Relaxed crystal structures

YbBr2 (Pnnm), relaxed in r2SCAN+rVV10:
{"group": "Pnnm", "cell": {"a": 6.484, "b": 6.923, "c": 4.243}, "sites": [["Yb", "2a", 0, 0, 0], ["Br", "4g", 0.2519, 0.3437, 0]]}

SrI2 (Pnnm), relaxed in r2SCAN+rVV10:
{"group": "Pnnm", "cell": {"a": 7.331, "b": 7.792, "c": 4.846}, "sites": [["Sr", "2a", 0, 0, 0], ["I", "4g", 0.2473, 0.3501, 0]]}

Cs2O (Pnnm), relaxed in r2SCAN+rVV10:
{"group": "Pnnm", "cell": {"a": 7.152, "b": 6.07, "c": 4.308}, "sites": [["O", "2a", 0, 0, 0], ["Cs", "4g", 0.2527, 0.4263, 0]]}

CaI2 (Pnnm), relaxed in r2SCAN+rVV10:
{"group": "Pnnm", "cell": {"a": 7.047, "b": 7.548, "c": 4.566}, "sites": [["Ca", "2a", 0, 0, 0], ["I", "4g", 0.2516, 0.3434, 0]]}

YbCl2 (Pnnm), relaxed in r2SCAN+rVV10:
{"group": "Pnnm", "cell": {"a": 6.132, "b": 6.498, "c": 4.07}, "sites": [["Yb", "2a", 0, 0, 0], ["Cl", "4g", 0.2568, 0.3423, 0]]}
